Relaxed surfaces of MnCo5Pt4 (C2/m)

Miller indices refer to the conventional cell with roughly a = 13.7 Å, b = 3.7 Å, c = 5.3 Å, beta = 101.2°. A slab's termination, or an adsorbate's site, needn't be the most stable one. Unless it was free, the lattice is the bulk crystal's, which may come from another functional.

A (510) slab (20 Co, 4 Mn and 16 Pt atoms, net moment 59.4 μB), relaxed in RPBE:
40
Lattice="5.4341 0 0 -1.3609 11.4299 0 0 0 21.0596" pbc="T T F"
Pt 1.34 8.764 7.145
Pt 4.087 8.777 7.143
Mn 2.71 11.122 7.18
Pt 0.007 2.016 7.268
Pt 2.701 2.019 7.256
Co -0.021 6.536 7.338
Co 2.723 6.482 7.272
Co -0.005 11.15 7.348
Co 1.361 4.298 7.385
Co 4.069 4.29 7.406
Co 0.007 3.534 9.333
Co 2.707 3.549 9.312
Co -0.01 8.168 9.323
Mn 2.721 8.185 9.332
Pt 1.34 5.835 9.432
Co 1.379 1.405 9.462
Co 4.05 1.414 9.529
Pt 4.086 5.829 9.45
Pt 1.341 10.499 9.491
Pt 4.077 10.525 9.502
Co 2.735 0.635 11.531
Co -0.028 0.644 11.598
Pt 1.347 2.955 11.558
Pt 4.084 2.98 11.569
Pt 4.084 7.644 11.627
Pt 1.338 7.65 11.609
Co 0 5.311 11.737
Mn 2.704 5.294 11.727
Co -0.016 9.945 11.727
Co 2.717 9.931 11.748
Co -0.004 2.329 13.711
Co 0.011 6.943 13.722
Co 1.356 9.19 13.653
Co 4.063 9.182 13.675
Pt 1.344 0.033 13.792
Pt 4.085 0.03 13.803
Co 2.702 6.997 13.787
Mn 2.715 2.357 13.879
Pt 1.338 4.702 13.916
Pt 4.085 4.715 13.915

A (510) slab with O added as an adsorbate (40 Co, 8 Mn, 1 O and 32 Pt atoms, net moment 119.4 μB), relaxed in RPBE with the first 40 atoms held:
81
Lattice="10.8683 0 0 -1.3609 11.4299 0 0 0 21.0596" pbc="T T F"
Pt 1.34 8.764 5.895
Pt 4.087 8.777 5.893
Pt 6.774 8.764 5.895
Pt 9.521 8.777 5.893
Mn 2.71 11.122 5.93
Mn 8.144 11.122 5.93
Pt 0.007 2.016 6.018
Pt 2.701 2.019 6.006
Pt 5.441 2.016 6.018
Pt 8.135 2.019 6.006
Co 2.723 6.482 6.022
Co 8.157 6.482 6.022
Co 1.361 4.298 6.135
Co 6.796 4.298 6.135
Co -0.021 6.536 6.088
Co 5.413 6.536 6.088
Co -0.005 11.15 6.098
Co 5.429 11.15 6.098
Co 4.069 4.29 6.156
Co 9.503 4.29 6.156
Co 0.007 3.534 8.083
Co 2.707 3.549 8.062
Co 5.441 3.534 8.083
Co 8.142 3.549 8.062
Co -0.01 8.168 8.073
Mn 2.721 8.185 8.082
Co 5.425 8.168 8.073
Mn 8.155 8.185 8.082
Co 1.379 1.405 8.212
Co 6.814 1.405 8.212
Pt 1.34 5.835 8.182
Pt 4.086 5.829 8.2
Pt 6.774 5.835 8.182
Pt 9.52 5.829 8.2
Pt 1.341 10.499 8.241
Pt 6.775 10.499 8.241
Co 4.05 1.414 8.279
Co 9.484 1.414 8.279
Pt 4.077 10.525 8.252
Pt 9.512 10.525 8.252
Co 2.738 0.641 10.277
Co 8.177 0.643 10.275
Co -0.033 0.656 10.341
Co 5.395 0.655 10.335
Pt 1.348 2.964 10.3
Pt 4.08 2.993 10.304
Pt 6.782 2.964 10.301
Pt 9.517 2.992 10.311
Pt 6.766 7.647 10.373
Pt 1.343 7.655 10.365
Pt 4.084 7.668 10.359
Pt 9.52 7.659 10.372
Co -0.001 5.321 10.481
Mn 2.706 5.319 10.485
Co 5.431 5.331 10.495
Mn 8.141 5.308 10.471
Co 2.73 9.929 10.502
Co 5.408 9.94 10.482
Co 8.148 9.942 10.489
Co -0.009 9.959 10.472
Co 5.449 2.326 12.445
Co 1.304 9.218 12.389
Co 6.847 9.222 12.388
Co 9.493 9.192 12.42
Pt 1.337 0.049 12.536
Pt 4.081 0.049 12.534
Pt 6.787 0.056 12.518
Pt 9.525 0.054 12.549
Co -0.012 2.342 12.451
Co 0.003 6.942 12.466
Co 8.152 7.003 12.533
Co 4.08 9.24 12.516
Mn 2.695 2.348 12.629
Mn 8.158 2.368 12.627
Pt 4.086 4.61 12.636
Pt 6.781 4.706 12.645
Co 2.615 6.999 12.629
Co 5.494 6.956 12.557
Pt 1.328 4.7 12.65
Pt 9.518 4.72 12.662
O 4.088 7.7 13.583

A (510) slab (40 Co, 8 Mn and 32 Pt atoms, net moment 119 μB), relaxed in RPBE with the first 40 atoms held:
80
Lattice="10.8683 0 0 -1.3609 11.4299 0 0 0 21.0596" pbc="T T F"
Pt 1.34 8.764 5.895
Pt 4.087 8.777 5.893
Pt 6.774 8.764 5.895
Pt 9.521 8.777 5.893
Mn 2.71 11.122 5.93
Mn 8.144 11.122 5.93
Pt 0.007 2.016 6.018
Pt 2.701 2.019 6.006
Pt 5.441 2.016 6.018
Pt 8.135 2.019 6.006
Co 2.723 6.482 6.022
Co 8.157 6.482 6.022
Co 1.361 4.298 6.135
Co 6.796 4.298 6.135
Co -0.021 6.536 6.088
Co 5.413 6.536 6.088
Co -0.005 11.15 6.098
Co 5.429 11.15 6.098
Co 4.069 4.29 6.156
Co 9.503 4.29 6.156
Co 0.007 3.534 8.083
Co 2.707 3.549 8.062
Co 5.441 3.534 8.083
Co 8.142 3.549 8.062
Co -0.01 8.168 8.073
Mn 2.721 8.185 8.082
Co 5.425 8.168 8.073
Mn 8.155 8.185 8.082
Co 1.379 1.405 8.212
Co 6.814 1.405 8.212
Pt 1.34 5.835 8.182
Pt 4.086 5.829 8.2
Pt 6.774 5.835 8.182
Pt 9.52 5.829 8.2
Pt 1.341 10.499 8.241
Pt 6.775 10.499 8.241
Co 4.05 1.414 8.279
Co 9.484 1.414 8.279
Pt 4.077 10.525 8.252
Pt 9.512 10.525 8.252
Co -0.034 0.65 10.349
Co 2.74 0.638 10.28
Co 8.176 0.638 10.28
Co 5.398 0.65 10.349
Pt 1.348 2.957 10.304
Pt 4.083 2.988 10.315
Pt 6.781 2.957 10.305
Pt 9.517 2.987 10.315
Pt 4.084 7.647 10.381
Pt 9.518 7.649 10.375
Pt 1.337 7.654 10.358
Pt 6.771 7.654 10.358
Co -0.001 5.316 10.485
Mn 2.703 5.301 10.476
Co 5.434 5.315 10.487
Mn 8.137 5.301 10.475
Co 2.719 9.932 10.496
Co 5.414 9.95 10.476
Co 8.149 9.933 10.496
Co -0.015 9.95 10.476
Co 1.356 9.193 12.401
Co 4.063 9.183 12.429
Co 6.791 9.194 12.401
Co 9.495 9.183 12.424
Pt 1.344 0.033 12.539
Pt 6.779 0.033 12.539
Co -0.006 2.333 12.454
Co 5.431 2.331 12.454
Co 0.014 6.946 12.47
Co 5.45 6.948 12.475
Co 2.694 7.001 12.539
Co 8.133 7.003 12.535
Pt 4.084 0.031 12.553
Pt 9.519 0.033 12.553
Mn 2.716 2.359 12.625
Mn 8.149 2.36 12.625
Pt 1.336 4.704 12.662
Pt 4.083 4.721 12.662
Pt 6.771 4.705 12.663
Pt 9.517 4.719 12.661
